Relaxed point defects in Zn2TaN3 (Cmc21)

Each is one defect in a periodic cell, named by the atoms that it adds and removes. Nearby atoms may have rearranged, and its site needn't be the most stable one. Unless it was free, the lattice is the bulk crystal's, which may come from another functional.

One Ta vacancy (N48Ta15Zn32, net moment 1 μB), relaxed in r2SCAN:
95
Lattice="9.7974 5.7331 0 -19.5948 0 0 -9.7974 -11.4662 10.7528" pbc="T T T"
Ta -9.797 4.727 0.008
Zn -6.604 4.76 0.039
Zn -3.219 4.797 0.03
Zn 3.219 4.797 0.03
Zn 6.604 4.76 0.039
N -19.595 -1.036 1.867
N -9.797 -0.745 1.93
N -0.585 2.217 1.913
N 0.585 2.217 1.913
N -11.387 1.905 2.036
N -8.208 1.905 2.036
N -4.878 1.928 1.966
N 4.878 1.928 1.966
N -16.217 -1.019 2.062
N -13.103 -1.022 2.071
N -6.492 -1.022 2.071
N -3.378 -1.019 2.062
Ta -14.665 -1.95 2.677
Ta -4.93 -1.95 2.677
Zn -18.004 -1.842 2.707
Zn -1.591 -1.842 2.707
Zn -12.958 0.916 2.727
Zn -6.637 0.916 2.727
Ta -9.797 1.075 2.684
Zn -11.405 -1.741 2.773
Zn -8.19 -1.741 2.773
Zn -3.547 0.72 2.864
Zn 3.547 0.72 2.864
N -14.688 -1.994 4.648
N -4.907 -1.994 4.648
N -19.595 -4.844 4.673
N -17.986 -1.884 4.741
N -11.37 -1.89 4.738
N -8.224 -1.89 4.738
N -1.608 -1.884 4.741
N -22.945 -4.765 4.75
N -16.244 -4.765 4.75
N -13.132 -4.748 4.765
N -6.462 -4.748 4.765
N -9.797 -4.879 5.188
Ta -9.797 -0.973 5.349
Zn -17.898 -3.759 5.402
Ta -14.704 -3.836 5.386
Zn -11.439 -3.812 5.377
Zn -8.155 -3.812 5.377
Ta -4.891 -3.836 5.386
Zn -1.697 -3.759 5.402
Ta 0 -1.009 5.407
Zn -13.014 -0.933 5.428
Zn -6.581 -0.933 5.428
Zn -3.187 -0.932 5.437
Zn 3.187 -0.932 5.437
N -19.595 -6.64 7.312
N -22.942 -6.714 7.441
N -16.247 -6.714 7.441
N -9.797 -6.733 7.417
N -18.012 -3.858 7.444
N -1.583 -3.858 7.444
N -14.712 -3.754 7.36
N -4.882 -3.754 7.36
N -13.139 -6.709 7.458
N -6.455 -6.709 7.458
N -11.416 -3.806 7.455
N -8.179 -3.806 7.455
Ta -9.797 -4.761 7.834
Ta -19.595 -4.783 7.999
Zn -21.28 -7.679 8.123
Zn -17.909 -7.679 8.123
Zn -11.477 -7.677 8.09
Zn -8.118 -7.677 8.09
Ta -24.496 -7.629 8.065
Ta -14.694 -7.629 8.065
Zn -16.374 -4.83 8.085
Zn -12.995 -4.807 8.108
Zn -6.6 -4.807 8.108
Zn -3.221 -4.83 8.085
N -9.797 -4.866 9.877
N -9.797 -10.578 9.968
N -14.682 -7.74 10.049
N -4.912 -7.74 10.049
N -26.08 -10.527 10.149
N -22.949 -10.512 10.139
N -16.24 -10.512 10.139
N -13.11 -10.527 10.149
N -21.185 -7.644 10.116
N -18.004 -7.644 10.116
N -11.364 -7.624 10.161
N -8.231 -7.624 10.161
Zn -11.434 -9.557 10.501
Zn -8.161 -9.557 10.501
Ta -24.509 -9.6 10.729
Ta -14.681 -9.6 10.729
Zn -21.252 -9.53 10.745
Zn -17.937 -9.53 10.745
Ta -9.797 -6.648 10.688
